Relaxed structures from a DFT study of these cases:
- the reaction Hf(NMe2)4 → C8H23HfN4* + H* (by C-H scission; Hf(NMe2)4 = tetrakis(dimethylamido)hafnium) at a full inhibitor layer of 3-hexyne (bound by hexyne → C6H9* + ½ H2; 3.4 per nm²), less one molecule per cell, on bare W(110)
- tetrakis(dimethylamido)hafnium adsorbed on a full inhibitor layer of 3-hexyne (bound by hexyne → C6H9* + ½ H2; 3.4 per nm²), less one molecule per cell, on bare W(110)
- the reaction Hf(NMe2)4 → Hf(NMe2)3* + NMe2* (Hf(NMe2)4 = tetrakis(dimethylamido)hafnium) at a full inhibitor layer of 3-hexyne (bound by hexyne → C6H9* + ½ H2; 3.4 per nm²), less one molecule per cell, on bare W(110)
- the reaction Hf(NMe2)4 → Hf(NMe2)3* + NMe2* (Hf(NMe2)4 = tetrakis(dimethylamido)hafnium) at a full inhibitor layer of 3-hexyne (bound by hexyne → C6H9* + ½ H2; 3.4 per nm²) on bare W(110)
- tetrakis(dimethylamido)hafnium adsorbed on a full inhibitor layer of 3-hexyne (bound by hexyne → C6H9* + ½ H2; 3.4 per nm²) on bare W(110)
- the reaction Hf(NMe2)4 → C8H23HfN4* + H* (by C-H scission; Hf(NMe2)4 = tetrakis(dimethylamido)hafnium) at a full inhibitor layer of 3-hexyne (bound by hexyne → C6H9* + ½ H2; 3.4 per nm²) on bare W(110)

They can include metastable forms and reference structures, such as a clean host or a free molecule. Learned potentials proposed many of the starting structures, and made any amorphous part.

A slab (C38H69HfN4W84), relaxed in r2SCAN+rVV10 with the first 42 atoms held:
196
Lattice="12.9382 0 0 -5.9863 11.47 0 0 0 32.5" pbc="T T F"
W 3.862 0.273 6
W 11.586 0.819 6
W 6.373 1.365 6
W 1.159 1.912 6
W 8.883 2.458 6
W 3.669 3.004 6
W -1.545 3.55 6
W 6.179 4.096 6
W 0.965 4.643 6
W 8.69 5.189 6
W 3.476 5.735 6
W -1.738 6.281 6
W 5.986 6.827 6
W 0.772 7.374 6
W 8.497 7.92 6
W 3.283 8.466 6
W -1.931 9.012 6
W 5.793 9.558 6
W 0.579 10.104 6
W -4.635 10.651 6
W 3.09 11.197 6
W 0 0 8.235
W 7.724 0.546 8.235
W 2.51 1.092 8.235
W 10.235 1.639 8.235
W 5.021 2.185 8.235
W -0.193 2.731 8.235
W 7.531 3.277 8.235
W 2.317 3.823 8.235
W 10.042 4.37 8.235
W 4.828 4.916 8.235
W -0.386 5.462 8.235
W 7.338 6.008 8.235
W 2.124 6.554 8.235
W -3.09 7.101 8.235
W 4.635 7.647 8.235
W -0.579 8.193 8.235
W 7.145 8.739 8.235
W 1.931 9.285 8.235
W -3.283 9.832 8.235
W 4.441 10.378 8.235
W -0.772 10.924 8.235
W 8.518 7.916 10.444
W -4.638 10.645 10.436
W 3.85 0.292 10.476
W 11.563 0.8 10.497
W 6.364 1.361 10.469
W 1.156 1.916 10.486
W 8.882 2.434 10.459
W 3.672 3.026 10.454
W -1.54 3.554 10.474
W 6.173 4.084 10.482
W 0.974 4.653 10.492
W 8.688 5.172 10.462
W 3.473 5.739 10.464
W -1.734 6.293 10.452
W 5.991 6.822 10.481
W 0.777 7.374 10.473
W 3.302 8.473 10.514
W -1.924 9.026 10.484
W 5.811 9.562 10.464
W 0.578 10.099 10.479
W 3.071 11.186 10.484
W 2.52 1.097 12.618
W 10.037 4.369 12.595
W 7.359 6.002 12.645
W -3.099 7.063 12.629
W 7.126 8.734 12.621
W -3.308 9.84 12.636
W 0.064 0.034 12.712
W 7.734 0.529 12.662
W 10.204 1.681 12.66
W 4.983 2.183 12.73
W -0.201 2.735 12.679
W 7.544 3.279 12.655
W 2.331 3.826 12.676
W 4.842 4.941 12.666
W -0.42 5.446 12.67
W 2.161 6.581 12.743
W 4.657 7.653 12.681
W -0.582 8.18 12.665
W -0.764 10.971 12.743
W 1.881 9.277 12.764
W 4.463 10.387 12.766
C -1.62 9.547 14.093
C 9.386 0.429 14.247
C 5.844 3.535 14.161
C 0.594 3.997 14.22
C 6.637 4.713 14.231
C 1.223 5.27 14.161
C -2.374 8.352 14.17
C 5.549 8.899 14.246
C 6.215 10.151 14.156
C 2.847 10.585 14.225
C 5.153 2.538 14.95
C -0.916 10.48 14.936
C 1.775 6.319 14.985
C 6.805 11.204 14.95
H 2.934 8.678 15.124
C 2.326 9.573 15.088
H 3.399 3.724 15.25
H 1.049 7.088 15.239
H 0.03 10.065 15.228
H 10.495 1.93 15.313
H -0.194 2.343 15.335
H -3.229 6.744 15.303
H 12.066 0.415 15.385
H 5.796 1.799 15.415
H 7.528 6.268 15.416
H -4.223 10.316 15.39
C 9.737 1.16 15.536
H 8.033 2.482 15.482
C 0.233 3.334 15.542
C 7.255 5.212 15.54
H 4.608 7.444 15.495
C -2.777 7.728 15.497
H 8.214 4.693 15.645
C 5.368 8.223 15.594
H 3.505 0.277 15.659
C 3.946 2.931 15.763
H -1.607 4.436 15.819
H 3.665 5.624 15.787
H 6.297 7.683 15.79
H 3.254 2.1 15.888
H -3.573 8.338 15.937
C -4.975 10.944 15.871
H -0.818 6.987 15.989
C -1.647 11.172 16.046
H 1.163 3.136 16.088
C 2.717 6.037 16.127
H 1.491 0.414 16.156
H 10.21 0.464 16.235
C 8.559 1.855 16.206
C -0.727 4.14 16.402
C 1.711 9.849 16.442
C -1.619 7.555 16.466
H 4.488 10.003 16.461
H 1.142 10.774 16.49
H 4.991 0.38 16.602
H 7.844 1.138 16.611
H 2.921 6.955 16.684
H 4.205 3.298 16.766
H -0.25 5.047 16.773
C 6.445 5.028 16.815
H 2.289 5.319 16.842
H 5.467 5.505 16.752
H -1.212 8.518 16.772
H 1.061 9.032 16.766
C 5.059 9.134 16.778
H -5.281 10.449 16.804
H -2.056 10.452 16.769
H 8.906 2.49 17.025
H 6.292 3.968 17.021
H 2.51 9.931 17.189
H -1.064 3.554 17.261
H 5.97 9.484 17.262
H -1.937 7.012 17.359
H 4.472 8.606 17.534
H 6.981 5.466 17.66
H 8.015 8.049 17.743
H 2.143 1.981 17.855
H 11.842 0.281 18.095
H -3.704 9.17 18.372
H 4.185 11.412 18.569
H 10.816 1.591 18.696
H 0.579 2.2 18.66
C 8.475 8.44 18.667
H 3.743 0.29 18.805
C 11.068 0.526 18.834
C 1.636 1.983 18.83
H 5.977 7.64 19.033
H -3.95 7.593 19.15
H 2.062 2.817 19.41
N 1.792 0.721 19.513
N 7.49 9.038 19.536
C 3.185 0.389 19.747
C 6.47 8.08 19.913
N 11.523 0.252 20.18
Hf -5.539 10.918 20.342
H -2.713 10.904 20.281
H 3.692 1.152 20.357
H 6.887 7.248 20.502
H 5.691 8.557 20.519
H 3.615 11.444 21.019
H 10.224 1.628 21.119
C 10.517 0.568 21.166
H 10.894 0.365 22.17
N -5.156 10.751 22.329
H 1.317 1.324 22.438
H 7.429 8.696 22.564
C 1.28 0.438 23.078
C 7.753 9.56 23.149
H 2.286 0.288 23.499
H -4.194 9.329 23.566
H 0.606 0.662 23.918
H 7.063 9.671 23.998

A slab (C38H69HfN4W84), relaxed in r2SCAN+rVV10 with the first 42 atoms held:
196
Lattice="12.9382 0 0 -5.9863 11.47 0 0 0 32.5" pbc="T T F"
W 3.862 0.273 6
W 11.586 0.819 6
W 6.373 1.365 6
W 1.159 1.912 6
W 8.883 2.458 6
W 3.669 3.004 6
W -1.545 3.55 6
W 6.179 4.096 6
W 0.965 4.643 6
W 8.69 5.189 6
W 3.476 5.735 6
W -1.738 6.281 6
W 5.986 6.827 6
W 0.772 7.374 6
W 8.497 7.92 6
W 3.283 8.466 6
W -1.931 9.012 6
W 5.793 9.558 6
W 0.579 10.104 6
W -4.635 10.651 6
W 3.09 11.197 6
W 0 0 8.235
W 7.724 0.546 8.235
W 2.51 1.092 8.235
W 10.235 1.639 8.235
W 5.021 2.185 8.235
W -0.193 2.731 8.235
W 7.531 3.277 8.235
W 2.317 3.823 8.235
W 10.042 4.37 8.235
W 4.828 4.916 8.235
W -0.386 5.462 8.235
W 7.338 6.008 8.235
W 2.124 6.554 8.235
W -3.09 7.101 8.235
W 4.635 7.647 8.235
W -0.579 8.193 8.235
W 7.145 8.739 8.235
W 1.931 9.285 8.235
W -3.283 9.832 8.235
W 4.441 10.378 8.235
W -0.772 10.924 8.235
W 8.518 7.916 10.443
W -4.638 10.645 10.436
W 3.85 0.291 10.478
W 11.563 0.8 10.498
W 6.363 1.361 10.469
W 1.156 1.917 10.487
W 8.883 2.435 10.46
W 3.672 3.027 10.454
W -1.54 3.554 10.474
W 6.173 4.084 10.482
W 0.974 4.653 10.492
W 8.689 5.172 10.462
W 3.473 5.739 10.464
W -1.733 6.293 10.452
W 5.99 6.823 10.48
W 0.777 7.374 10.474
W 3.302 8.473 10.514
W -1.924 9.025 10.485
W 5.811 9.562 10.464
W 0.578 10.1 10.48
W 3.071 11.186 10.484
W 2.521 1.097 12.618
W 10.039 4.369 12.596
W 7.359 6.003 12.644
W -3.1 7.063 12.629
W 7.124 8.733 12.622
W -3.309 9.84 12.636
W 0.064 0.033 12.714
W 7.735 0.531 12.664
W 10.205 1.682 12.66
W 4.984 2.184 12.731
W -0.2 2.735 12.68
W 7.545 3.279 12.655
W 2.333 3.827 12.678
W 4.842 4.942 12.667
W -0.419 5.446 12.67
W 2.16 6.581 12.742
W 4.655 7.654 12.682
W -0.585 8.179 12.666
W -0.765 10.97 12.746
W 1.879 9.278 12.766
W 4.461 10.389 12.765
C -1.631 9.548 14.093
C 9.386 0.43 14.247
C 5.847 3.537 14.16
C 0.597 3.994 14.221
C 6.639 4.717 14.231
C 1.224 5.269 14.159
C -2.378 8.347 14.173
C 5.547 8.899 14.246
C 6.211 10.153 14.156
C 2.847 10.586 14.225
C 5.157 2.541 14.949
C -0.927 10.478 14.938
C 1.771 6.321 14.984
C 6.799 11.206 14.951
H 2.927 8.681 15.127
C 2.32 9.578 15.088
H 1.042 7.087 15.236
H 0.01 10.053 15.244
H 10.498 1.92 15.327
H 3.417 3.741 15.264
H -3.223 6.744 15.32
H 12.059 0.418 15.38
H 5.803 1.802 15.414
H -0.176 2.344 15.354
H 7.523 6.274 15.418
H -4.239 10.305 15.406
C 9.733 1.156 15.541
H 8.056 2.51 15.485
C 7.254 5.217 15.54
H 4.609 7.441 15.492
C -2.779 7.732 15.506
H 3.496 0.289 15.638
C 0.243 3.341 15.55
H 8.216 4.702 15.643
C 5.366 8.222 15.593
C 3.954 2.934 15.767
H -1.607 4.43 15.812
H 3.661 5.631 15.795
H 6.297 7.686 15.791
H 3.25 2.111 15.877
H -3.579 8.341 15.939
C -4.987 10.944 15.878
H -0.812 7.02 16.008
C -1.663 11.182 16.038
H 1.174 3.16 16.1
C 2.711 6.045 16.129
H 1.486 0.412 16.155
H 10.195 0.453 16.241
C 8.555 1.855 16.204
C -0.725 4.151 16.399
C 1.709 9.86 16.441
C -1.622 7.578 16.481
H 4.493 10.007 16.458
H 1.131 10.781 16.482
H 4.972 0.39 16.596
H 7.817 1.143 16.574
H 2.914 6.966 16.681
H 4.214 3.283 16.776
C 6.447 5.026 16.815
H -0.256 5.068 16.756
H 2.281 5.332 16.847
H 5.468 5.502 16.756
H -1.229 8.547 16.787
H 1.068 9.04 16.775
C 5.051 9.131 16.777
H -5.303 10.461 16.814
H -2.085 10.468 16.76
H 8.897 2.462 17.047
H 6.296 3.965 17.018
H 2.509 9.958 17.185
H -1.056 3.575 17.267
H 5.959 9.47 17.274
H -1.937 7.032 17.373
H 4.451 8.605 17.524
H 6.983 5.462 17.661
H 2.246 1.869 17.84
H 8.018 8.043 17.77
H 11.857 0.264 18.087
H -3.719 9.168 18.423
H 0.67 2.164 18.599
H 4.192 11.434 18.559
H 10.854 1.601 18.67
C 8.455 8.438 18.704
C 11.085 0.533 18.82
C 1.716 1.924 18.802
H 3.761 0.144 18.865
H 5.969 7.621 19.004
H 8.959 7.593 19.2
H 2.154 2.766 19.36
N 1.82 0.684 19.533
N 7.447 9.038 19.546
C 3.197 0.309 19.794
C 6.422 8.077 19.897
N 11.53 0.265 20.171
H 3.728 1.077 20.376
H -2.743 10.847 20.375
Hf -5.54 10.921 20.363
H 6.82 7.255 20.513
H 5.613 8.556 20.46
H 9.597 0.036 20.998
C 10.525 0.609 21.149
H 10.255 1.675 21.093
H 10.891 0.406 22.156
N -5.166 10.776 22.356
H 1.778 1.173 22.456
H 6.935 8.864 22.608
C 1.533 0.324 23.1
C 7.463 9.63 23.183
H -3.513 11.408 23.522
H -4.566 9.166 23.595
H 0.934 0.705 23.94
H 6.825 9.906 24.035

A slab (C30H45W84), relaxed in r2SCAN+rVV10 with the first 42 atoms held:
159
Lattice="12.9382 0 0 -5.9863 11.47 0 0 0 25" pbc="T T F"
W 3.862 0.273 6
W 11.586 0.819 6
W 6.373 1.365 6
W 1.159 1.912 6
W 8.883 2.458 6
W 3.669 3.004 6
W -1.545 3.55 6
W 6.179 4.096 6
W 0.965 4.643 6
W 8.69 5.189 6
W 3.476 5.735 6
W -1.738 6.281 6
W 5.986 6.827 6
W 0.772 7.374 6
W 8.497 7.92 6
W 3.283 8.466 6
W -1.931 9.012 6
W 5.793 9.558 6
W 0.579 10.104 6
W -4.635 10.651 6
W 3.09 11.197 6
W 0 0 8.235
W 7.724 0.546 8.235
W 2.51 1.092 8.235
W 10.235 1.639 8.235
W 5.021 2.185 8.235
W -0.193 2.731 8.235
W 7.531 3.277 8.235
W 2.317 3.823 8.235
W 10.042 4.37 8.235
W 4.828 4.916 8.235
W -0.386 5.462 8.235
W 7.338 6.008 8.235
W 2.124 6.554 8.235
W -3.09 7.101 8.235
W 4.635 7.647 8.235
W -0.579 8.193 8.235
W 7.145 8.739 8.235
W 1.931 9.285 8.235
W -3.283 9.832 8.235
W 4.441 10.378 8.235
W -0.772 10.924 8.235
W 8.517 7.916 10.442
W -4.638 10.646 10.435
W 3.85 0.292 10.477
W 11.563 0.801 10.496
W 6.363 1.361 10.47
W 1.156 1.917 10.485
W 8.882 2.434 10.46
W 3.673 3.026 10.452
W -1.539 3.554 10.474
W 6.173 4.084 10.483
W 0.973 4.654 10.491
W 8.688 5.171 10.462
W 3.474 5.74 10.463
W -1.733 6.292 10.455
W 5.991 6.822 10.482
W 0.775 7.375 10.473
W 3.302 8.472 10.516
W -1.925 9.025 10.484
W 5.809 9.561 10.464
W 0.576 10.1 10.48
W 3.069 11.184 10.484
W 2.52 1.098 12.619
W 10.04 4.366 12.598
W 7.358 6.002 12.644
W -3.101 7.06 12.628
W 7.122 8.736 12.618
W -3.311 9.839 12.634
W 0.065 0.038 12.707
W 7.733 0.53 12.665
W 10.205 1.682 12.658
W 4.982 2.181 12.73
W -0.203 2.738 12.681
W 7.545 3.279 12.657
W 2.332 3.825 12.672
W 4.842 4.944 12.667
W -0.416 5.444 12.678
W 2.157 6.582 12.736
W 4.656 7.658 12.697
W -0.585 8.177 12.668
W -0.767 10.968 12.746
W 1.876 9.277 12.765
W 4.462 10.385 12.767
C -1.634 9.542 14.088
C 6.194 10.163 14.141
C 9.404 0.43 14.247
C 5.837 3.534 14.161
C 0.609 3.992 14.225
C 6.635 4.71 14.231
C 1.254 5.259 14.159
C -2.388 8.347 14.174
C 2.837 10.597 14.208
C 5.566 8.886 14.271
C -0.928 10.469 14.934
C 6.812 11.197 14.939
C 5.153 2.534 14.952
C 1.82 6.317 14.966
H 2.955 8.709 15.138
C 2.326 9.589 15.082
H 0.012 10.041 15.23
H 3.374 3.681 15.262
H -3.248 6.759 15.333
H 1.09 7.066 15.266
H 12.088 0.422 15.375
H 5.806 1.798 15.411
H 10.554 1.823 15.416
H -0.147 2.344 15.374
H 7.461 6.282 15.435
H -4.23 10.28 15.38
H 8.174 2.575 15.491
C 7.249 5.213 15.54
C -2.77 7.732 15.513
H 3.485 0.254 15.643
C 9.741 1.099 15.575
C 0.281 3.337 15.561
H 8.234 4.74 15.62
H 3.758 5.63 15.632
H 5.165 7.258 15.627
C 5.632 8.244 15.658
C 3.956 2.92 15.785
H 6.702 8.059 15.81
H -1.569 4.411 15.882
H -0.818 6.944 15.935
C -4.992 10.886 15.874
H 3.293 2.075 15.961
C 2.846 6.066 16.039
H -3.537 8.36 15.982
C -1.663 11.162 16.041
H 1.224 3.152 16.088
H 1.472 0.339 16.213
C 8.574 1.85 16.203
H 10.125 0.342 16.268
C -0.659 4.152 16.435
C -1.581 7.538 16.439
C 1.711 9.907 16.427
H 1.096 10.802 16.431
H 7.764 1.179 16.483
H 3.11 7.003 16.534
H 4.965 0.382 16.592
H -1.137 8.493 16.716
H 4.234 3.329 16.765
C 6.475 4.96 16.826
H -0.184 5.079 16.754
H 2.473 5.386 16.817
H 5.472 5.385 16.796
H 1.11 9.076 16.806
H 5.409 10.078 16.804
H -5.325 10.345 16.771
H -2.066 10.443 16.769
H 4.041 8.98 16.946
C 5.121 9.029 16.859
H 6.381 3.89 17.014
H 8.901 2.386 17.097
H 2.507 10.086 17.162
H -0.944 3.589 17.327
H -1.876 7.012 17.35
H 7.006 5.408 17.669
H 5.545 8.611 17.776

A slab (C38H69HfN4W84), relaxed in r2SCAN+rVV10 with the first 42 atoms held:
196
Lattice="12.9382 0 0 -5.9863 11.47 0 0 0 32.5" pbc="T T F"
W 3.862 0.273 6
W 11.586 0.819 6
W 6.373 1.365 6
W 1.159 1.912 6
W 8.883 2.458 6
W 3.669 3.004 6
W -1.545 3.55 6
W 6.179 4.096 6
W 0.965 4.643 6
W 8.69 5.189 6
W 3.476 5.735 6
W -1.738 6.281 6
W 5.986 6.827 6
W 0.772 7.374 6
W 8.497 7.92 6
W 3.283 8.466 6
W -1.931 9.012 6
W 5.793 9.558 6
W 0.579 10.104 6
W -4.635 10.651 6
W 3.09 11.197 6
W 0 0 8.235
W 7.724 0.546 8.235
W 2.51 1.092 8.235
W 10.235 1.639 8.235
W 5.021 2.185 8.235
W -0.193 2.731 8.235
W 7.531 3.277 8.235
W 2.317 3.823 8.235
W 10.042 4.37 8.235
W 4.828 4.916 8.235
W -0.386 5.462 8.235
W 7.338 6.008 8.235
W 2.124 6.554 8.235
W -3.09 7.101 8.235
W 4.635 7.647 8.235
W -0.579 8.193 8.235
W 7.145 8.739 8.235
W 1.931 9.285 8.235
W -3.283 9.832 8.235
W 4.441 10.378 8.235
W -0.772 10.924 8.235
W 8.517 7.917 10.442
W -4.637 10.644 10.437
W 3.849 0.29 10.475
W 11.563 0.799 10.491
W 6.366 1.364 10.472
W 1.154 1.916 10.48
W 8.882 2.433 10.466
W 3.672 3.023 10.451
W -1.54 3.558 10.471
W 6.172 4.083 10.48
W 0.974 4.655 10.486
W 8.686 5.173 10.466
W 3.474 5.738 10.461
W -1.736 6.29 10.457
W 5.99 6.823 10.484
W 0.775 7.372 10.472
W 3.301 8.47 10.518
W -1.925 9.025 10.485
W 5.809 9.561 10.464
W 0.575 10.101 10.478
W 3.067 11.183 10.484
W 2.518 1.093 12.617
W 10.049 4.378 12.619
W 7.349 6.011 12.646
W -3.107 7.053 12.634
W 7.125 8.74 12.619
W -3.302 9.835 12.64
W 0.06 0.045 12.702
W 7.729 0.513 12.665
W 10.215 1.665 12.665
W 4.982 2.176 12.721
W -0.197 2.738 12.658
W 7.529 3.28 12.687
W 2.325 3.818 12.672
W 4.842 4.944 12.663
W -0.411 5.436 12.681
W 2.152 6.57 12.738
W 4.653 7.662 12.697
W -0.584 8.169 12.662
W -0.775 10.966 12.742
W 1.877 9.256 12.761
W 4.464 10.393 12.771
H 9.232 3.134 13.779
C -1.611 9.535 14.089
C 6.194 10.172 14.138
C 5.799 3.524 14.163
C 0.572 3.994 14.25
C 6.594 4.709 14.234
C 1.301 5.216 14.181
C -2.375 8.342 14.182
C 2.793 10.588 14.189
C 9.415 0.399 14.256
C 5.587 8.88 14.282
C 5.112 2.516 14.943
C -0.892 10.46 14.933
C 6.814 11.21 14.937
C 1.866 6.3 14.96
H 3.061 8.716 15.096
C 2.345 9.526 15.051
H 0.07 10.049 15.175
H 3.359 3.698 15.296
H 1.126 7.016 15.31
H 12.092 0.442 15.369
H 5.759 1.773 15.396
H -3.333 6.882 15.436
H -4.232 10.284 15.372
H 0.313 2.298 15.533
H 3.864 5.67 15.452
H 7.385 6.245 15.52
C 9.67 0.968 15.647
H 10.481 1.705 15.609
C 0.1 3.372 15.569
H -0.991 3.457 15.572
C 7.18 5.171 15.57
C -2.69 7.764 15.557
H 8.144 2.506 15.669
H 8.167 4.698 15.657
H 5.347 7.254 15.68
C 5.744 8.268 15.678
H 3.51 0.154 15.795
H 3.184 2.035 15.813
C 3.89 2.864 15.757
H -0.9 6.589 15.771
H 6.83 8.166 15.804
C 3.008 6.149 15.928
C -4.98 10.908 15.865
H -3.278 8.499 16.123
C -1.578 11.102 16.104
H 1.5 0.362 16.179
H 7.58 0.936 16.223
C 8.428 1.62 16.24
H 10.013 0.15 16.292
H 3.325 7.132 16.273
C -1.418 7.394 16.302
H -0.745 8.251 16.344
C 1.727 9.71 16.424
H 1.068 10.565 16.535
H 5.054 0.351 16.615
H -2.579 5.095 16.612
H 1.175 8.817 16.732
H 4.135 3.158 16.789
C 6.363 4.842 16.811
H 5.359 5.264 16.769
H 2.749 5.569 16.823
H 5.478 10.093 16.826
H -5.302 10.386 16.781
H 6.264 3.762 16.918
C 0.655 3.949 16.865
H 0.472 5.023 16.938
C 5.209 9.038 16.879
H -1.873 10.349 16.852
H 1.727 3.777 16.951
H 4.128 8.968 16.956
H 10.464 3.331 17.21
H 2.521 9.847 17.168
H 8.609 1.92 17.277
H -1.612 7.066 17.326
C 10.151 4.354 17.376
H 0.171 3.463 17.717
H 6.852 5.228 17.708
H 8.872 6.521 17.73
H 5.634 8.624 17.799
H 11.459 1.224 18.169
H 3.445 11.253 18.44
N 9.518 4.657 18.492
C 9.134 6.055 18.683
H 6.973 2.283 18.784
H -2.983 6.621 19.133
C 11.317 1.499 19.224
H 5.628 3.294 19.303
H 8.268 6.114 19.346
H -1.202 2.507 19.354
C 9.33 0.152 19.467
N 9.915 1.467 19.61
H 8.267 0.175 19.715
C 6.406 2.61 19.666
H 11.924 0.816 19.835
H 5.913 1.723 20.087
Hf 9.224 3.275 20.122
H 3.834 10.896 20.129
N 7.278 3.253 20.639
H 5.796 4.471 21.521
N 10.3 3.995 21.667
H 9.074 5.71 21.652
C 6.553 3.724 21.797
H -1.258 2.445 21.959
H -2.169 6.029 22.045
H -0.6 4.071 22.224
C 9.95 5.308 22.175
H 6.028 2.902 22.302
C -1.49 3.438 22.348
H 7.236 4.177 22.518
H 9.701 5.275 23.246
H -1.674 3.341 23.427

A slab (C38H69HfN4W84), relaxed in r2SCAN+rVV10 with the first 42 atoms held:
196
Lattice="12.9382 0 0 -5.9863 11.47 0 0 0 32.5" pbc="T T F"
W 3.862 0.273 6
W 11.586 0.819 6
W 6.373 1.365 6
W 1.159 1.912 6
W 8.883 2.458 6
W 3.669 3.004 6
W -1.545 3.55 6
W 6.179 4.096 6
W 0.965 4.643 6
W 8.69 5.189 6
W 3.476 5.735 6
W -1.738 6.281 6
W 5.986 6.827 6
W 0.772 7.374 6
W 8.497 7.92 6
W 3.283 8.466 6
W -1.931 9.012 6
W 5.793 9.558 6
W 0.579 10.104 6
W -4.635 10.651 6
W 3.09 11.197 6
W 0 0 8.235
W 7.724 0.546 8.235
W 2.51 1.092 8.235
W 10.235 1.639 8.235
W 5.021 2.185 8.235
W -0.193 2.731 8.235
W 7.531 3.277 8.235
W 2.317 3.823 8.235
W 10.042 4.37 8.235
W 4.828 4.916 8.235
W -0.386 5.462 8.235
W 7.338 6.008 8.235
W 2.124 6.554 8.235
W -3.09 7.101 8.235
W 4.635 7.647 8.235
W -0.579 8.193 8.235
W 7.145 8.739 8.235
W 1.931 9.285 8.235
W -3.283 9.832 8.235
W 4.441 10.378 8.235
W -0.772 10.924 8.235
W 8.516 7.918 10.441
W -4.637 10.643 10.436
W 3.85 0.292 10.478
W 11.563 0.798 10.493
W 6.365 1.363 10.477
W 1.154 1.915 10.483
W 8.883 2.432 10.464
W 3.673 3.024 10.456
W -1.539 3.557 10.47
W 6.171 4.081 10.48
W 0.975 4.654 10.488
W 8.687 5.172 10.464
W 3.473 5.739 10.464
W -1.737 6.291 10.451
W 5.989 6.822 10.482
W 0.776 7.373 10.474
W 3.301 8.471 10.516
W -1.924 9.025 10.485
W 5.81 9.561 10.464
W 0.577 10.101 10.481
W 3.068 11.184 10.484
W 2.518 1.093 12.617
W 10.047 4.377 12.609
W 7.352 6.014 12.638
W -3.105 7.057 12.632
W 7.124 8.737 12.623
W -3.303 9.837 12.637
W 0.055 0.037 12.706
W 7.731 0.511 12.668
W 10.212 1.662 12.659
W 4.983 2.18 12.739
W -0.196 2.731 12.665
W 7.531 3.278 12.681
W 2.329 3.824 12.672
W 4.844 4.939 12.666
W -0.418 5.441 12.666
W 2.164 6.574 12.745
W 4.654 7.656 12.685
W -0.588 8.174 12.666
W -0.772 10.965 12.749
W 1.876 9.263 12.766
W 4.458 10.391 12.771
H 9.219 3.142 13.762
C -1.621 9.536 14.098
C 5.821 3.534 14.173
C 0.593 3.989 14.214
C 6.612 4.719 14.221
C 1.221 5.263 14.162
C -2.384 8.344 14.186
C 6.226 10.147 14.152
C 2.82 10.576 14.217
C 9.397 0.409 14.262
C 5.547 8.899 14.261
C -0.915 10.474 14.937
C 6.807 11.211 14.941
C 5.139 2.54 14.972
C 1.772 6.314 14.983
H 2.973 8.672 15.112
C 2.323 9.537 15.072
H 1.049 7.087 15.231
H 0.037 10.067 15.219
H -0.17 2.314 15.304
H 3.362 3.69 15.278
H -4.189 10.374 15.329
H 12.057 0.398 15.394
H 5.79 1.802 15.429
H 7.521 6.275 15.389
H -3.235 6.773 15.382
H 10.514 1.8 15.475
H 8.086 2.504 15.523
C 0.202 3.323 15.527
C 7.238 5.224 15.521
C -2.759 7.75 15.54
C 9.705 1.068 15.603
H 8.193 4.698 15.646
H 4.716 7.425 15.575
C 5.439 8.241 15.63
H 3.522 0.279 15.67
H -1.662 4.412 15.655
C 3.942 2.93 15.803
H 3.657 5.609 15.776
H 6.405 7.759 15.807
C -4.942 10.984 15.831
H 3.275 2.088 15.982
H -0.804 6.966 15.966
H -3.523 8.39 16.001
H 1.509 0.469 16.092
H 1.108 3.173 16.126
C 2.72 6.044 16.121
C -1.635 11.168 16.054
C 8.511 1.78 16.221
H 10.086 0.309 16.293
C -0.85 4.088 16.318
C 1.695 9.763 16.433
H 7.721 1.079 16.483
C -1.56 7.58 16.459
H 1.137 10.692 16.524
H 5.01 0.375 16.601
H 4.31 9.821 16.585
H 5.423 5.508 16.693
H 2.947 6.972 16.652
H -1.109 8.542 16.697
H 1.032 8.94 16.715
H 4.218 3.342 16.784
H -0.423 4.978 16.786
C 6.411 5.059 16.786
C 5.128 9.145 16.816
H -5.196 10.483 16.779
H -2.043 10.452 16.783
H 2.291 5.349 16.858
H 6.284 4.002 17.021
H 8.808 2.315 17.131
H -1.281 3.454 17.099
H 5.99 9.747 17.093
H 2.484 9.796 17.196
H -1.839 7.09 17.395
H 6.927 5.538 17.622
H 12.2 1.139 17.733
H 4.841 8.544 17.684
H 10.242 4.879 18.037
H 6.446 0.905 18.374
H 10.893 0.193 18.458
H 9.121 6.294 18.543
C 11.732 0.854 18.686
C 9.482 5.281 18.694
H -0.035 3.263 18.897
H 6.512 2.566 18.97
H 2.154 10.724 19.246
H 12.477 0.278 19.255
C 6.648 1.522 19.26
N 11.276 2.012 19.425
N 8.967 4.51 19.646
N 7.983 1.303 19.765
C -0.575 2.907 19.783
H 7.084 5.445 19.852
H 5.884 1.27 20.012
C 2.244 11.386 20.117
Hf 9.501 2.537 20.222
H -0.958 3.801 20.297
H 0.153 2.425 20.451
C 7.923 5.115 20.471
H 3.26 11.261 20.518
H 1.546 11.029 20.888
H 8.316 5.978 21.02
H 7.549 4.393 21.201
N 9.609 2.534 22.26
H 7.547 2.167 22.463
H -1.254 2.816 22.46
C 8.436 2.309 23.082
C 10.795 2.674 23.077
H 8.548 1.412 23.71
H 10.962 1.782 23.7
H 8.248 3.155 23.76
H 10.719 3.534 23.758
